Relaxed structures: GaN/In0.0625Al0.5Ga0.4375N on GaN(10−10)

Each layer is strained to the substrate's lattice, and an alloy is one quasirandom cell.

A superlattice of the two layers (Al16Ga46In2N64), relaxed in r2SCAN:
128
Lattice="10.362 0 0 0 6.364 0 0 0 21.9147" pbc="T T T"
N 0.661 1.594 0.876
Ga 3.875 1.592 0.935
N 5.833 1.594 0.912
Ga 9.071 1.591 0.898
N 0.668 4.769 0.865
Ga 3.871 4.771 0.906
N 5.834 4.769 0.903
Ga 9.072 4.771 0.884
Ga 1.291 3.182 1.813
N 3.245 3.185 1.839
Ga 6.474 3.184 1.831
N 8.429 3.184 1.816
Ga 1.29 6.363 1.807
N 3.245 6.36 1.836
Ga 6.474 6.362 1.824
N 8.429 6.361 1.813
N 0.655 0.001 3.651
Ga 3.885 0 3.665
N 5.84 0 3.665
Ga 9.065 0 3.658
N 0.654 3.181 3.654
Ga 3.885 3.182 3.667
N 5.839 3.182 3.669
Ga 9.066 3.182 3.659
Ga 1.292 1.591 4.58
N 3.246 1.591 4.584
Ga 6.476 1.591 4.589
N 8.429 1.591 4.588
Ga 1.291 4.773 4.575
N 3.243 4.773 4.569
Ga 6.479 4.773 4.585
N 8.43 4.773 4.582
N 0.657 1.593 6.425
Ga 3.882 1.592 6.422
N 5.838 1.593 6.43
Ga 9.066 1.592 6.434
N 0.653 4.772 6.414
Ga 3.888 4.773 6.392
N 5.841 4.773 6.422
Ga 9.065 4.773 6.423
Ga 1.294 3.188 7.347
N 3.247 3.2 7.316
N 3.246 6.348 7.312
Ga 1.293 6.359 7.34
Ga 6.477 6.362 7.344
Ga 6.477 3.186 7.351
N 8.429 3.187 7.358
N 8.428 6.36 7.354
Ga 3.882 3.207 9.148
Ga 3.882 6.344 9.141
N 5.842 0 9.184
N 0.655 3.201 9.19
N 5.844 3.187 9.198
Ga 9.07 3.202 9.201
N 0.653 6.347 9.177
Ga 9.069 6.345 9.194
N 3.193 1.592 9.922
Ga 1.263 1.587 10.086
Ga 6.523 1.588 10.087
N 8.468 1.59 10.103
Ga 1.298 4.78 10.135
N 3.269 4.777 10.148
Ga 6.471 4.781 10.13
N 8.433 4.775 10.175
In 3.898 1.577 11.901
N 0.683 1.551 11.966
N 6.027 1.553 11.96
Ga 9.066 1.58 11.96
N 0.592 4.814 11.963
Al 3.87 4.785 11.95
N 5.795 4.819 11.973
Al 9.064 4.781 11.962
Ga 6.521 3.206 12.849
Ga 1.252 3.204 12.867
N 8.489 3.223 12.878
N 3.2 3.302 12.854
N 3.134 6.24 12.861
Al 1.249 6.341 12.876
Al 6.522 6.346 12.856
N 8.427 6.316 12.885
N 5.836 0.001 14.626
N 0.63 0.01 14.682
Al 9.08 0.006 14.668
N 0.621 3.171 14.723
Ga 3.845 3.187 14.664
N 5.822 3.185 14.667
Al 9.082 3.173 14.676
Ga 3.846 6.358 14.655
N 3.115 4.775 15.469
Ga 6.531 4.777 15.543
N 8.496 4.773 15.518
Al 1.257 1.589 15.578
N 3.188 1.588 15.607
Ga 6.479 1.59 15.57
N 8.468 1.588 15.563
Al 1.232 4.774 15.557
N 0.604 1.628 17.361
Al 3.851 1.6 17.395
N 5.788 1.633 17.404
Al 9.072 1.596 17.371
N 0.69 4.736 17.384
N 6.027 4.74 17.408
In 3.894 4.762 17.415
Ga 9.07 4.763 17.394
Ga 1.249 0.027 18.3
Ga 6.52 0.031 18.293
N 8.491 0.048 18.299
N 3.196 0.141 18.339
N 3.128 3.037 18.338
N 8.428 3.126 18.3
Al 1.244 3.153 18.299
Al 6.52 3.158 18.288
Ga 3.849 0.026 20.145
N 5.819 0.003 20.109
Al 9.079 0.006 20.1
N 0.629 3.177 20.105
Ga 3.851 3.151 20.127
N 5.831 3.178 20.051
Al 9.075 3.171 20.086
N 0.622 0.002 20.161
N 8.462 4.769 20.931
Al 1.256 1.597 21.002
Ga 6.49 1.598 20.999
N 8.46 1.591 20.952
Al 1.257 4.764 20.985
N 3.171 4.767 20.997
Ga 6.486 4.765 20.985
N 3.16 1.594 21.057
